Relaxed structures: Fm-3m NaBr(100) on Pnnm FeSe2(101)

2 cells of NaBr(100) on 1 of FeSe2(101), with [010] along [010]; the film is strained by +1.2% and −2.5% in the plane and +0.5% along its normal. The learned potential PET-MAD placed the film on the substrate, for up to three pairs of terminations. DFT then relaxed up to 6 Å on each side of the interface, with the rest of the substrate held and the rest of the film rigid, and the same atoms of each slab alone.

The interface (14 Br, 16 Fe, 14 Na and 32 Se atoms), relaxed in r2SCAN+rVV10:
76
Lattice="5.745 0 0 0 5.9593 0 0 0 56" pbc="T T F"
Se 2.106 2.134 7.227
Se 0.755 5.115 7.225
Fe 0.078 2.991 7.949
Fe 2.791 0.012 7.951
Se 4.98 0.79 8.326
Se 3.631 3.77 8.324
Se 2.111 0.094 10.075
Se 0.758 3.074 10.074
Fe 0.002 0.926 10.636
Fe 2.87 3.907 10.636
Se 3.629 1.742 11.249
Se 4.986 4.72 11.25
Se 0.75 0.949 12.884
Se 2.122 3.929 12.884
Fe 2.873 1.764 13.494
Fe 0 4.744 13.494
Se 4.995 2.579 14.104
Se 3.623 5.559 14.104
Se 2.122 1.788 15.743
Se 0.75 4.768 15.743
Fe 0 2.603 16.353
Fe 2.873 5.583 16.353
Se 4.995 0.439 16.963
Se 3.623 3.418 16.963
Se 0.75 2.627 18.602
Se 2.122 5.607 18.602
Fe 0 0.463 19.212
Fe 2.873 3.442 19.212
Se 3.623 1.278 19.822
Se 4.995 4.257 19.822
Se 0.75 0.487 21.461
Se 2.122 3.466 21.461
Fe 2.873 1.302 22.071
Fe 0 4.281 22.071
Se 4.995 2.117 22.681
Se 3.623 5.096 22.681
Se 2.117 1.323 24.317
Se 0.757 4.303 24.318
Fe 5.742 2.133 24.921
Fe 2.877 5.112 24.921
Se 3.627 2.977 25.51
Se 4.992 5.956 25.511
Se 0.764 2.22 27.215
Se 2.111 5.2 27.216
Fe 5.682 0.031 27.662
Fe 2.939 3.01 27.66
Se 3.617 0.896 28.302
Se 5.004 3.874 28.303
Br 0.131 0.494 30.952
Br 2.779 3.475 30.978
Na 2.961 0.472 31.12
Na 5.694 3.449 31.115
Na 0.048 0.467 33.952
Br 2.918 0.469 34.002
Na 2.864 3.448 33.96
Br 5.738 3.448 34
Br 0.02 0.466 36.941
Na 2.892 0.466 36.941
Na 0.02 3.445 36.941
Br 2.892 3.445 36.941
Na 0.02 0.466 39.901
Br 2.892 0.466 39.901
Br 0.02 3.445 39.901
Na 2.892 3.445 39.901
Br 0.02 0.466 42.861
Na 2.892 0.466 42.861
Na 0.02 3.445 42.861
Br 2.892 3.445 42.861
Na 0.03 0.471 45.84
Br 2.898 0.464 45.803
Br 0.025 3.444 45.803
Na 2.903 3.45 45.84
Na 2.897 0.466 48.708
Na 0.025 3.445 48.708
Br 0.025 0.463 48.844
Br 2.897 3.442 48.844

The strained slab of Fm-3m NaBr(100) alone (14 Br and 14 Na atoms), relaxed in r2SCAN+rVV10:
28
Lattice="5.745 0 0 0 5.9593 0 0 0 32" pbc="T T F"
Br 0.021 0.453 7.062
Br 2.899 3.432 7.063
Na 2.893 0.448 7.194
Na 0.026 3.433 7.198
Na 0.021 0.449 10.054
Br 2.892 0.455 10.095
Br 0.021 3.433 10.096
Na 2.889 3.436 10.055
Br 0.019 0.455 13.035
Na 2.891 0.455 13.035
Na 0.019 3.434 13.035
Br 2.891 3.434 13.035
Na 0.019 0.455 15.995
Br 2.891 0.455 15.995
Br 0.019 3.434 15.995
Na 2.891 3.434 15.995
Br 0.019 0.455 18.955
Na 2.891 0.455 18.955
Na 0.019 3.434 18.955
Br 2.891 3.434 18.955
Na 0.03 0.46 21.933
Br 2.897 0.453 21.897
Br 0.024 3.433 21.897
Na 2.902 3.439 21.933
Na 2.897 0.454 24.802
Na 0.024 3.434 24.802
Br 0.024 0.451 24.938
Br 2.897 3.431 24.938
